Relaxed structures from a DFT study of these cases:
- the reaction O-H* + HfI4 → O-HfI3* + HI on methylated amorphous SiO2 (a model of SiOCH), with 2.8 Si-CH3 and 1.4 OH per nm²
- HfI4 adsorbed on methylated amorphous SiO2 (a model of SiOCH), with 2.8 Si-CH3 and 1.4 OH per nm²

They can include metastable forms and reference structures, such as a clean host or a free molecule. Learned potentials proposed many of the starting structures, and made any amorphous part.

A slab (C4H20HfI4O56Si29), relaxed in r2SCAN+rVV10 with the first 34 atoms held:
114
Lattice="12.0481 0 0 -0.1842 12.0409 0 0 0 30" pbc="T T F"
H 6.495 8.504 6
H 1.397 2.37 6.221
H 5.891 4.253 6.189
H 11.44 11.547 6.236
O 0.269 11.59 6.618
O 0.771 2.226 6.933
O 8.161 3.645 7.092
H 10.634 4.226 7.212
Si 6.606 3.958 7.436
Si 6.571 8.685 7.449
Si 0.771 0.764 7.654
O 7.192 10.182 7.744
H 2.94 4.14 7.884
Si 9.444 3.98 8.027
O 5.941 2.668 8.148
O 7.549 7.546 8.092
O 5.076 8.57 8.086
O 2.237 0.405 8.21
O 6.488 5.182 8.481
O 9.145 0.083 8.704
O 11.695 0.874 8.784
O 9.067 5.368 8.81
O 3.884 10.753 8.875
O 9.703 2.679 8.951
Si 7.654 6.183 8.968
Si 7.948 10.878 9
Si 3.326 0.06 9.346
Si 10.2 1.178 9.301
Si 4.285 9.267 9.312
O 8.806 9.659 9.647
O 2.968 8.441 9.835
O 6.863 11.426 10.101
O 5.329 9.28 10.562
O 2.308 11.819 10.685
Si 3.021 4.299 9.329
O 3.019 5.893 9.465
O 4.471 1.164 9.66
Si 5.367 2.512 9.67
O 4.389 3.746 9.99
O 1.809 3.594 10.146
O 7.314 6.457 10.519
Si 2.851 7.023 10.579
O 6.529 2.607 10.819
O 10.332 1.096 10.903
Si 9.201 9.479 11.213
O 1.406 6.782 11.279
O 11.729 3.281 11.533
O 10.677 10.037 11.486
O 4.135 7.032 11.582
Si 1.305 3.321 11.662
O 9.023 7.966 11.717
Si 7.093 11.466 11.715
O 9.028 3.168 11.843
Si 10.459 2.364 11.897
Si 4.969 8.401 11.92
Si 7.579 2.404 12.04
Si 7.679 7.088 11.956
Si 2.01 0.291 12.135
O 7.954 0.84 12.073
O 8.174 10.347 12.096
O 1.953 1.927 12.214
O 0.318 11.83 12.358
O 6.411 7.963 12.512
O 1.7 4.575 12.638
Si 1.164 6.122 12.75
O 5.861 11.276 12.739
Si 11.429 10.603 12.795
O 3.982 9.248 12.872
O 8.008 5.971 13.049
O 2.749 11.614 13.25
O 0.239 9.351 13.326
O 10.735 1.848 13.395
O 11.709 6.11 13.36
O 7.098 2.747 13.548
H 9.184 3.898 13.747
O 1.938 7.184 13.72
O 10.381 11.265 13.875
Si 3.356 10.281 13.962
Si 1.137 8.472 14.36
Si 5.967 11.238 14.407
Si 10.29 0.718 14.453
O 9.154 4.275 14.636
Si 8.507 5.781 14.594
H 7.048 9.099 14.67
H 8.275 10.358 14.726
O 6.247 0.716 14.928
O 8.8 1.036 14.924
Si 7.371 1.875 14.94
Si 11.32 6.453 14.947
O 2.26 9.504 14.878
O 4.533 10.717 14.949
O 9.733 6.798 14.965
C 7.264 10.106 15.033
H 0.064 1.54 15.414
O 0.094 7.811 15.399
H 6.232 5.518 15.469
O 11.357 0.999 15.713
H 6.864 7.143 15.741
H 11.351 4.153 15.811
C 7.12 6.082 15.756
H 0.881 4.95 15.995
C 11.847 5.09 16.06
H 7.223 10.096 16.124
C 7.163 2.797 16.504
H 6.227 3.357 16.504
I 2.32 1.338 16.631
H 7.988 3.467 16.722
H 7.381 5.823 16.782
H 11.614 5.332 17.099
H 7.101 2.054 17.303
I 10.439 10.237 17.37
Hf 12.031 0.454 17.842
I 10.466 2.408 18.81
I 1.032 11.689 20.093

A slab (C4H20HfI4O56Si29), relaxed in r2SCAN+rVV10 with the first 34 atoms held:
114
Lattice="12.0481 0 0 -0.1842 12.0409 0 0 0 30" pbc="T T F"
H 6.495 8.504 6
H 1.397 2.37 6.221
H 5.891 4.253 6.189
H 11.44 11.547 6.236
O 0.269 11.59 6.618
O 0.771 2.226 6.933
O 8.161 3.645 7.092
H 10.634 4.226 7.212
Si 6.606 3.958 7.436
Si 6.571 8.685 7.449
Si 0.771 0.764 7.654
O 7.192 10.182 7.744
H 2.94 4.14 7.884
Si 9.444 3.98 8.027
O 5.941 2.668 8.148
O 7.549 7.546 8.092
O 5.076 8.57 8.086
O 2.237 0.405 8.21
O 6.488 5.182 8.481
O 9.145 0.083 8.704
O 11.695 0.874 8.784
O 9.067 5.368 8.81
O 3.884 10.753 8.875
O 9.703 2.679 8.951
Si 7.654 6.183 8.968
Si 7.948 10.878 9
Si 3.326 0.06 9.346
Si 10.2 1.178 9.301
Si 4.285 9.267 9.312
O 8.806 9.659 9.647
O 2.968 8.441 9.835
O 6.863 11.426 10.101
O 5.329 9.28 10.562
O 2.308 11.819 10.685
Si 2.997 4.299 9.33
O 2.996 5.896 9.454
O 4.474 1.162 9.664
Si 5.362 2.52 9.67
O 4.363 3.74 9.988
O 1.772 3.625 10.155
O 7.322 6.462 10.52
Si 2.854 7.02 10.573
O 6.528 2.646 10.81
O 10.321 1.083 10.905
Si 9.216 9.486 11.214
O 1.426 6.809 11.31
O 10.694 10.034 11.499
O 11.722 3.25 11.59
O 4.157 7.008 11.556
Si 1.293 3.341 11.681
O 9.039 7.971 11.716
Si 7.078 11.448 11.721
O 9.031 3.131 11.888
Si 4.998 8.365 11.897
Si 10.461 2.31 11.957
Si 7.556 2.412 12.048
Si 7.705 7.079 11.96
Si 2.003 0.331 12.111
O 7.88 0.84 12.06
O 8.185 10.354 12.096
O 1.988 1.955 12.201
O 0.324 11.863 12.352
O 6.43 7.956 12.512
O 1.705 4.597 12.652
Si 1.189 6.147 12.78
O 3.981 9.203 12.849
Si 11.446 10.629 12.801
O 5.864 11.2 12.78
O 8.036 5.959 13.044
O 2.802 11.625 13.167
O 0.345 9.405 13.286
O 10.738 1.776 13.44
O 11.74 6.151 13.394
O 7.039 2.753 13.545
H 9.25 3.866 13.712
O 1.963 7.229 13.749
Si 3.365 10.293 13.839
O 10.423 11.226 13.914
Si 1.137 8.5 14.366
Si 5.982 11.228 14.444
Si 10.266 0.675 14.54
O 9.233 4.251 14.597
Si 8.549 5.737 14.584
H 8.232 10.255 14.701
O 8.692 0.937 14.766
O 6.158 0.714 14.919
Si 7.335 1.843 14.91
H 6.938 9.064 14.871
O 2.279 9.591 14.891
Si 11.332 6.489 14.978
O 9.742 6.793 14.967
O 4.486 10.674 14.962
C 7.241 10.085 15.114
O 0.067 7.896 15.394
H 6.284 5.43 15.469
C 7.179 5.979 15.763
H 6.919 7.038 15.797
H 11.473 4.201 15.865
O 10.965 0.882 15.965
H 11.911 0.719 16.099
H 0.943 5.098 16.089
C 11.9 5.172 16.118
H 7.284 10.179 16.201
I 2.416 0.826 16.29
C 7.245 2.723 16.506
H 6.349 3.34 16.578
H 8.124 3.331 16.702
H 7.453 5.686 16.776
I 4.154 7.69 16.879
Hf 3.251 10.304 16.958
H 11.624 5.418 17.146
H 7.173 1.952 17.278
I 1.13 9.761 18.523
I 5.205 11.259 18.551

A slab (C4H20HfI4O56Si29), relaxed in r2SCAN+rVV10 with the first 34 atoms held:
114
Lattice="12.0481 0 0 -0.1842 12.0409 0 0 0 30" pbc="T T F"
H 6.495 8.504 6
H 1.397 2.37 6.221
H 5.891 4.253 6.189
H 11.44 11.547 6.236
O 0.269 11.59 6.618
O 0.771 2.226 6.933
O 8.161 3.645 7.092
H 10.634 4.226 7.212
Si 6.606 3.958 7.436
Si 6.571 8.685 7.449
Si 0.771 0.764 7.654
O 7.192 10.182 7.744
H 2.94 4.14 7.884
Si 9.444 3.98 8.027
O 5.941 2.668 8.148
O 7.549 7.546 8.092
O 5.076 8.57 8.086
O 2.237 0.405 8.21
O 6.488 5.182 8.481
O 9.145 0.083 8.704
O 11.695 0.874 8.784
O 9.067 5.368 8.81
O 3.884 10.753 8.875
O 9.703 2.679 8.951
Si 7.654 6.183 8.968
Si 7.948 10.878 9
Si 3.326 0.06 9.346
Si 10.2 1.178 9.301
Si 4.285 9.267 9.312
O 8.806 9.659 9.647
O 2.968 8.441 9.835
O 6.863 11.426 10.101
O 5.329 9.28 10.562
O 2.308 11.819 10.685
Si 3.012 4.296 9.327
O 3.019 5.892 9.448
O 4.473 1.162 9.66
Si 5.36 2.516 9.663
O 4.377 3.743 9.991
O 1.798 3.595 10.144
O 7.321 6.46 10.52
Si 2.857 7.017 10.566
O 6.541 2.634 10.783
O 10.323 1.094 10.906
Si 9.195 9.495 11.222
O 1.409 6.775 11.259
O 10.655 10.072 11.537
O 11.734 3.259 11.552
O 4.146 7.018 11.564
Si 1.31 3.308 11.665
O 9.023 7.979 11.723
Si 7.077 11.473 11.715
Si 10.461 2.349 11.919
O 9.031 3.163 11.868
Si 4.974 8.388 11.914
Si 7.563 2.424 12.02
Si 7.686 7.089 11.957
Si 2.016 0.284 12.139
O 7.917 0.857 12.06
O 8.163 10.362 12.103
O 1.976 1.92 12.207
O 0.323 11.832 12.371
O 6.415 7.957 12.515
O 1.707 4.57 12.63
Si 1.165 6.114 12.727
O 5.845 11.266 12.735
Si 11.431 10.623 12.842
O 3.981 9.218 12.872
O 8.024 5.964 13.042
O 2.76 11.58 13.233
O 11.703 6.106 13.32
O 10.734 1.838 13.421
O 0.222 9.351 13.356
O 7.014 2.793 13.5
H 9.184 3.875 13.74
O 1.935 7.176 13.7
Si 3.355 10.251 13.958
O 10.438 11.295 13.978
Si 1.132 8.452 14.361
Si 5.939 11.261 14.403
Si 10.221 0.744 14.481
O 9.129 4.239 14.634
Si 8.505 5.757 14.588
H 8.274 10.421 14.719
O 8.679 1.051 14.788
H 7.052 9.16 14.763
O 6.136 0.758 14.884
Si 7.272 1.907 14.878
Si 11.33 6.41 14.917
O 2.262 9.477 14.879
O 4.531 10.682 14.95
O 9.744 6.753 14.968
C 7.272 10.186 15.065
H 6.219 5.53 15.441
O 0.101 7.759 15.392
H 11.538 4.057 15.574
C 7.115 6.076 15.74
H 6.877 7.142 15.727
O 10.967 1.078 15.937
H 0.927 4.991 16.016
C 11.883 5.011 15.971
I 2.27 1.328 16.156
H 7.256 10.231 16.157
H 10.514 1.837 16.354
C 7.118 2.796 16.47
H 6.2 3.384 16.503
H 7.961 3.44 16.7
H 7.36 5.81 16.769
H 11.515 5.114 16.993
H 7.039 2.033 17.249
I 11 10.116 17.477
Hf 0.251 0.506 17.761
I 10.689 2.431 18.873
I 1.712 0.023 19.966

A slab (C4H20HfI4O56Si29), relaxed in r2SCAN+rVV10 with the first 34 atoms held:
114
Lattice="12.0481 0 0 -0.1842 12.0409 0 0 0 30" pbc="T T F"
H 6.495 8.504 6
H 1.397 2.37 6.221
H 5.891 4.253 6.189
H 11.44 11.547 6.236
O 0.269 11.59 6.618
O 0.771 2.226 6.933
O 8.161 3.645 7.092
H 10.634 4.226 7.212
Si 6.606 3.958 7.436
Si 6.571 8.685 7.449
Si 0.771 0.764 7.654
O 7.192 10.182 7.744
H 2.94 4.14 7.884
Si 9.444 3.98 8.027
O 5.941 2.668 8.148
O 7.549 7.546 8.092
O 5.076 8.57 8.086
O 2.237 0.405 8.21
O 6.488 5.182 8.481
O 9.145 0.083 8.704
O 11.695 0.874 8.784
O 9.067 5.368 8.81
O 3.884 10.753 8.875
O 9.703 2.679 8.951
Si 7.654 6.183 8.968
Si 7.948 10.878 9
Si 3.326 0.06 9.346
Si 10.2 1.178 9.301
Si 4.285 9.267 9.312
O 8.806 9.659 9.647
O 2.968 8.441 9.835
O 6.863 11.426 10.101
O 5.329 9.28 10.562
O 2.308 11.819 10.685
Si 3.015 4.3 9.331
O 3.015 5.895 9.471
O 4.474 1.163 9.662
Si 5.367 2.514 9.671
O 4.381 3.743 9.992
O 1.796 3.607 10.148
O 7.304 6.465 10.515
Si 2.849 7.025 10.583
O 6.535 2.624 10.813
O 10.322 1.086 10.904
Si 9.202 9.48 11.212
O 1.408 6.791 11.294
O 11.724 3.258 11.544
O 10.68 10.029 11.473
O 4.134 7.035 11.587
Si 1.295 3.319 11.663
O 9.019 7.966 11.721
Si 7.093 11.467 11.715
Si 10.465 2.329 11.931
O 9.04 3.154 11.874
Si 4.97 8.403 11.919
Si 7.578 2.412 12.041
Si 7.673 7.091 11.951
Si 2.003 0.297 12.129
O 7.935 0.846 12.07
O 8.176 10.351 12.096
O 1.971 1.933 12.202
O 0.309 11.844 12.326
O 6.41 7.967 12.518
O 1.681 4.574 12.646
O 5.864 11.269 12.745
Si 1.152 6.123 12.757
Si 11.437 10.609 12.775
O 3.981 9.253 12.87
O 7.992 5.955 13.03
O 0.29 9.363 13.265
O 2.734 11.618 13.254
O 10.758 1.815 13.422
O 11.691 6.129 13.358
O 7.074 2.759 13.544
O 1.924 7.17 13.747
H 9.224 3.894 13.755
O 10.401 11.236 13.872
Si 3.354 10.285 13.955
Si 1.132 8.487 14.339
Si 5.965 11.247 14.411
Si 10.324 0.685 14.5
O 9.167 4.286 14.636
Si 8.49 5.777 14.572
H 7.057 9.111 14.705
H 8.275 10.378 14.727
O 6.235 0.726 14.935
O 8.789 1.031 14.863
Si 7.379 1.871 14.917
Si 11.283 6.507 14.93
O 9.691 6.828 14.937
O 2.268 9.498 14.874
O 4.526 10.726 14.95
C 7.269 10.124 15.051
H 6.223 5.452 15.441
O 0.042 7.881 15.368
I 2.889 2.477 15.602
C 7.09 6.05 15.727
H 6.797 7.102 15.695
O 11.264 0.743 15.817
H 11.41 4.209 15.789
H 0.846 5.12 16.121
C 11.804 5.179 16.087
H 7.236 10.129 16.143
H 11.114 1.441 16.462
C 7.221 2.776 16.502
H 6.297 3.356 16.542
H 8.063 3.431 16.709
H 7.353 5.812 16.758
H 11.457 5.402 17.099
H 7.16 2.02 17.289
Hf 2.406 1.554 18.044
I 2.174 10.949 18.078
I 0.064 2.501 18.958
I 4.348 2.418 19.651

A slab (C4H20HfI4O56Si29), relaxed in r2SCAN+rVV10 with the first 34 atoms held:
114
Lattice="12.0481 0 0 -0.1842 12.0409 0 0 0 30" pbc="T T F"
H 6.495 8.504 6
H 1.397 2.37 6.221
H 5.891 4.253 6.189
H 11.44 11.547 6.236
O 0.269 11.59 6.618
O 0.771 2.226 6.933
O 8.161 3.645 7.092
H 10.634 4.226 7.212
Si 6.606 3.958 7.436
Si 6.571 8.685 7.449
Si 0.771 0.764 7.654
O 7.192 10.182 7.744
H 2.94 4.14 7.884
Si 9.444 3.98 8.027
O 5.941 2.668 8.148
O 7.549 7.546 8.092
O 5.076 8.57 8.086
O 2.237 0.405 8.21
O 6.488 5.182 8.481
O 9.145 0.083 8.704
O 11.695 0.874 8.784
O 9.067 5.368 8.81
O 3.884 10.753 8.875
O 9.703 2.679 8.951
Si 7.654 6.183 8.968
Si 7.948 10.878 9
Si 3.326 0.06 9.346
Si 10.2 1.178 9.301
Si 4.285 9.267 9.312
O 8.806 9.659 9.647
O 2.968 8.441 9.835
O 6.863 11.426 10.101
O 5.329 9.28 10.562
O 2.308 11.819 10.685
Si 3.013 4.299 9.331
O 3.01 5.894 9.468
O 4.473 1.164 9.663
Si 5.366 2.516 9.669
O 4.381 3.745 9.99
O 1.8 3.6 10.151
O 7.31 6.464 10.516
Si 2.85 7.023 10.582
O 6.538 2.635 10.804
O 10.326 1.087 10.904
Si 9.201 9.486 11.214
O 1.411 6.788 11.296
O 11.729 3.258 11.546
O 10.677 10.035 11.489
O 4.138 7.032 11.582
Si 1.3 3.314 11.668
O 9.022 7.972 11.719
Si 7.09 11.472 11.715
Si 10.469 2.329 11.932
O 9.044 3.155 11.874
Si 4.975 8.398 11.917
Si 7.577 2.419 12.033
Si 7.681 7.091 11.951
Si 2.004 0.292 12.13
O 7.929 0.853 12.055
O 8.174 10.356 12.098
O 1.971 1.927 12.212
O 0.314 11.833 12.337
O 6.415 7.964 12.516
O 1.693 4.569 12.648
O 5.862 11.276 12.749
Si 1.163 6.116 12.76
Si 11.437 10.604 12.793
O 3.992 9.245 12.875
O 8.013 5.964 13.033
O 2.737 11.606 13.249
O 0.279 9.351 13.289
O 10.767 1.81 13.418
O 11.706 6.121 13.369
O 7.061 2.771 13.53
H 9.226 3.894 13.729
O 1.938 7.167 13.746
O 10.423 11.235 13.911
Si 3.359 10.278 13.953
Si 1.14 8.473 14.349
Si 5.959 11.265 14.416
Si 10.311 0.7 14.506
O 9.183 4.279 14.615
Si 8.51 5.769 14.574
H 7.04 9.127 14.726
H 8.265 10.388 14.729
O 8.759 1.016 14.799
O 6.215 0.747 14.93
Si 7.373 1.881 14.901
Si 11.307 6.475 14.95
O 2.271 9.495 14.876
O 9.717 6.806 14.962
O 4.52 10.735 14.954
C 7.26 10.142 15.061
H 6.239 5.45 15.426
O 0.067 7.854 15.389
C 7.103 6.047 15.72
H 6.813 7.099 15.681
I 2.84 2.166 15.784
H 11.47 4.156 15.767
O 11.136 0.919 15.875
H 0.888 5.092 16.114
C 11.844 5.13 16.082
H 11.731 0.234 16.193
H 7.231 10.158 16.153
C 7.261 2.788 16.488
H 6.337 3.363 16.558
H 8.11 3.44 16.665
H 7.356 5.812 16.755
H 11.498 5.32 17.1
H 7.233 2.031 17.275
I 0.94 10.777 17.941
Hf 2.828 0.801 18.061
I 5.066 11.906 18.647
I 2.042 2.447 19.997

A slab (C4H20HfI4O56Si29), relaxed in r2SCAN+rVV10 with the first 34 atoms held:
114
Lattice="12.0481 0 0 -0.1842 12.0409 0 0 0 30" pbc="T T F"
H 6.495 8.504 6
H 1.397 2.37 6.221
H 5.891 4.253 6.189
H 11.44 11.547 6.236
O 0.269 11.59 6.618
O 0.771 2.226 6.933
O 8.161 3.645 7.092
H 10.634 4.226 7.212
Si 6.606 3.958 7.436
Si 6.571 8.685 7.449
Si 0.771 0.764 7.654
O 7.192 10.182 7.744
H 2.94 4.14 7.884
Si 9.444 3.98 8.027
O 5.941 2.668 8.148
O 7.549 7.546 8.092
O 5.076 8.57 8.086
O 2.237 0.405 8.21
O 6.488 5.182 8.481
O 9.145 0.083 8.704
O 11.695 0.874 8.784
O 9.067 5.368 8.81
O 3.884 10.753 8.875
O 9.703 2.679 8.951
Si 7.654 6.183 8.968
Si 7.948 10.878 9
Si 3.326 0.06 9.346
Si 10.2 1.178 9.301
Si 4.285 9.267 9.312
O 8.806 9.659 9.647
O 2.968 8.441 9.835
O 6.863 11.426 10.101
O 5.329 9.28 10.562
O 2.308 11.819 10.685
Si 3.005 4.301 9.333
O 3.044 5.894 9.507
O 4.484 1.152 9.662
Si 5.365 2.512 9.675
O 4.362 3.725 9.993
O 1.763 3.617 10.123
O 7.302 6.451 10.516
Si 2.841 7.036 10.6
O 6.519 2.638 10.837
O 10.349 1.096 10.897
Si 9.192 9.467 11.215
O 1.392 6.806 11.288
O 10.673 9.991 11.495
Si 1.27 3.328 11.643
O 11.698 3.28 11.572
O 4.095 7.092 11.644
O 9.017 7.952 11.713
Si 7.123 11.499 11.708
Si 10.461 2.319 11.947
O 9.039 3.166 11.9
Si 4.991 8.422 11.937
O 8.02 0.861 11.953
Si 7.586 2.4 12.041
Si 7.679 7.07 11.952
Si 1.965 0.302 12.107
O 8.152 10.336 12.097
O 1.917 1.925 12.155
O 0.281 11.824 12.283
O 6.425 7.958 12.508
O 1.688 4.578 12.61
Si 1.157 6.116 12.749
Si 11.471 10.563 12.774
O 5.923 11.455 12.812
O 7.991 5.951 13.041
O 4.15 9.347 12.965
O 0.376 9.349 13.239
O 2.675 11.601 13.238
O 10.741 1.75 13.419
O 11.702 6.127 13.354
O 7.073 2.621 13.571
H 9.257 3.944 13.635
O 1.957 7.143 13.737
O 10.482 11.16 13.923
Si 3.341 10.329 13.97
Si 1.175 8.456 14.338
Si 5.992 11.267 14.448
Si 10.309 0.614 14.495
O 9.192 4.257 14.549
Si 8.514 5.747 14.578
H 6.829 9.025 14.607
H 8.175 10.161 14.583
O 8.71 0.782 14.681
I 3.737 2.774 14.864
Si 11.312 6.48 14.939
O 9.716 6.794 14.948
O 2.334 9.449 14.873
Si 7.491 1.825 14.957
C 7.177 9.989 14.982
O 4.451 10.982 14.98
O 6.264 0.7 15.221
O 0.066 7.87 15.352
H 6.271 5.358 15.498
H 6.81 7.022 15.737
H 11.426 4.18 15.799
C 7.131 5.978 15.759
O 10.961 0.904 15.929
H 0.9 5.051 16.041
H 11.888 0.719 16.128
C 11.859 5.142 16.069
H 7.219 9.954 16.069
C 7.681 2.714 16.537
H 8.67 3.159 16.605
Hf 4.467 0.819 16.695
H 6.927 3.479 16.701
H 7.428 5.756 16.785
H 11.58 5.372 17.1
I 1.806 11.843 17.21
H 7.585 1.971 17.335
I 5.726 11.092 18.266
I 4.519 2.67 18.68

A slab (C4H20O56Si29), relaxed in r2SCAN+rVV10 with the first 34 atoms held:
109
Lattice="12.0481 0 0 -0.1842 12.0409 0 0 0 30" pbc="T T F"
H 6.495 8.504 6
H 1.397 2.37 6.221
H 5.891 4.253 6.189
H 11.44 11.547 6.235
O 0.269 11.591 6.618
O 0.771 2.226 6.933
O 8.161 3.645 7.092
H 10.633 4.226 7.212
Si 6.606 3.958 7.436
Si 6.571 8.685 7.449
Si 0.771 0.764 7.654
O 7.192 10.182 7.744
H 2.94 4.14 7.884
Si 9.444 3.98 8.027
O 5.941 2.668 8.148
O 7.549 7.546 8.092
O 5.076 8.57 8.086
O 2.237 0.405 8.21
O 6.488 5.182 8.481
O 9.145 0.083 8.704
O 11.695 0.874 8.784
O 9.067 5.368 8.81
O 3.884 10.753 8.875
O 9.703 2.679 8.951
Si 7.654 6.183 8.968
Si 7.948 10.878 9.001
Si 3.326 0.06 9.346
Si 10.2 1.178 9.301
Si 4.285 9.267 9.312
O 8.806 9.659 9.647
O 2.968 8.441 9.835
O 6.863 11.426 10.101
O 5.329 9.28 10.562
O 2.308 11.819 10.685
Si 3.019 4.299 9.33
O 3.013 5.894 9.469
O 4.472 1.165 9.663
Si 5.368 2.514 9.67
O 4.388 3.747 9.989
O 1.808 3.596 10.151
O 7.305 6.463 10.516
Si 2.848 7.024 10.581
O 6.537 2.625 10.812
O 10.329 1.09 10.904
Si 9.202 9.479 11.212
O 1.406 6.79 11.29
O 11.728 3.269 11.533
O 10.681 10.026 11.477
O 4.133 7.033 11.584
Si 1.299 3.317 11.664
O 9.019 7.965 11.717
Si 7.094 11.465 11.715
Si 10.471 2.339 11.923
O 9.041 3.155 11.873
Si 4.967 8.403 11.919
Si 7.58 2.407 12.038
Si 7.673 7.092 11.951
Si 2.004 0.292 12.132
O 7.942 0.844 12.056
O 8.175 10.347 12.096
O 1.958 1.928 12.218
O 0.315 11.827 12.337
O 6.408 7.965 12.516
O 1.686 4.574 12.646
O 5.866 11.271 12.746
Si 1.157 6.122 12.754
Si 11.43 10.601 12.786
O 3.975 9.253 12.866
O 8 5.964 13.035
O 0.265 9.35 13.293
O 2.737 11.621 13.262
O 10.779 1.827 13.414
O 11.698 6.121 13.361
O 7.078 2.747 13.543
H 9.2 3.891 13.725
O 1.929 7.172 13.741
O 10.39 11.241 13.872
Si 3.353 10.282 13.958
Si 1.133 8.479 14.351
Si 5.966 11.242 14.413
Si 10.329 0.7 14.488
O 9.173 4.276 14.611
Si 8.501 5.768 14.575
H 7.065 9.108 14.685
H 8.276 10.381 14.735
O 8.783 0.993 14.825
O 6.232 0.721 14.939
Si 7.389 1.853 14.913
Si 11.3 6.48 14.94
O 2.262 9.501 14.879
O 4.53 10.714 14.949
O 9.709 6.803 14.961
C 7.269 10.117 15.046
H 6.233 5.448 15.434
O 0.064 7.847 15.388
C 7.099 6.041 15.728
H 6.811 7.094 15.696
O 11.215 0.846 15.835
H 11.944 1.467 15.84
H 11.323 4.194 15.833
H 0.864 4.979 15.985
C 11.832 5.127 16.07
H 7.227 10.106 16.138
C 7.263 2.759 16.501
H 6.347 3.347 16.555
H 8.115 3.404 16.693
H 7.356 5.8 16.76
H 11.618 5.391 17.108
H 7.214 2.002 17.287

A slab (C4H19HfI3O56Si29), relaxed in r2SCAN+rVV10 with the first 34 atoms held:
112
Lattice="12.0481 0 0 -0.1842 12.0409 0 0 0 30" pbc="T T F"
H 6.495 8.504 6
H 1.397 2.37 6.221
H 5.891 4.253 6.189
H 11.44 11.547 6.235
O 0.269 11.591 6.618
O 0.771 2.226 6.933
O 8.161 3.645 7.092
H 10.633 4.226 7.212
Si 6.606 3.958 7.436
Si 6.571 8.685 7.449
Si 0.771 0.764 7.654
O 7.192 10.182 7.744
H 2.94 4.14 7.884
Si 9.444 3.98 8.027
O 5.941 2.668 8.148
O 7.549 7.546 8.092
O 5.076 8.57 8.086
O 2.237 0.405 8.21
O 6.488 5.182 8.481
O 9.145 0.083 8.704
O 11.695 0.874 8.784
O 9.067 5.368 8.81
O 3.884 10.753 8.875
O 9.703 2.679 8.951
Si 7.654 6.183 8.968
Si 7.948 10.878 9.001
Si 3.326 0.06 9.346
Si 10.2 1.178 9.301
Si 4.285 9.267 9.312
O 8.806 9.659 9.647
O 2.968 8.441 9.835
O 6.863 11.426 10.101
O 5.329 9.28 10.562
O 2.308 11.819 10.685
Si 3.016 4.298 9.331
O 3.014 5.893 9.467
O 4.474 1.163 9.663
Si 5.368 2.514 9.67
O 4.384 3.744 9.991
O 1.802 3.599 10.151
O 7.303 6.464 10.515
Si 2.849 7.023 10.579
O 6.54 2.627 10.808
O 10.326 1.088 10.905
Si 9.198 9.479 11.213
O 1.407 6.792 11.285
O 11.729 3.258 11.548
O 10.677 10.027 11.474
O 4.135 7.031 11.582
Si 1.301 3.316 11.668
O 9.015 7.966 11.721
Si 7.09 11.467 11.715
Si 10.472 2.33 11.934
O 9.044 3.15 11.888
Si 4.967 8.401 11.917
Si 7.577 2.409 12.039
Si 7.67 7.089 11.952
Si 2.005 0.295 12.131
O 7.937 0.845 12.059
O 8.174 10.351 12.098
O 1.968 1.929 12.214
O 0.31 11.838 12.326
O 6.407 7.965 12.516
O 1.683 4.575 12.644
Si 1.152 6.121 12.748
O 5.86 11.275 12.744
Si 11.44 10.602 12.773
O 3.976 9.253 12.861
O 7.989 5.955 13.031
O 11.687 6.134 13.339
O 0.287 9.357 13.27
O 2.729 11.615 13.262
O 10.779 1.81 13.426
O 7.06 2.753 13.538
H 9.209 3.896 13.739
O 1.925 7.164 13.741
O 10.408 11.231 13.88
Si 3.351 10.279 13.954
Si 1.133 8.476 14.34
Si 5.958 11.244 14.411
Si 10.299 0.685 14.479
O 9.16 4.279 14.625
Si 8.49 5.772 14.573
H 7.056 9.11 14.638
O 8.761 1.005 14.812
H 8.269 10.377 14.757
O 6.217 0.723 14.938
Si 7.364 1.863 14.91
Si 11.287 6.491 14.918
O 9.696 6.816 14.935
O 2.269 9.487 14.872
O 4.524 10.713 14.948
C 7.254 10.107 15.036
H 6.222 5.467 15.442
O 0.042 7.866 15.365
H 11.465 4.171 15.714
C 7.094 6.055 15.731
H 6.812 7.109 15.702
O 11.152 0.82 15.859
C 11.819 5.145 16.048
H 0.862 5.121 16.116
H 7.188 10.062 16.125
C 7.248 2.766 16.5
H 6.344 3.373 16.55
H 8.112 3.394 16.7
H 7.355 5.812 16.762
H 11.435 5.321 17.055
H 7.177 2.007 17.283
Hf 11.41 0.447 17.7
I 1.217 10.788 17.969
I 8.956 11.374 18.59
I 11.888 2.708 19.059
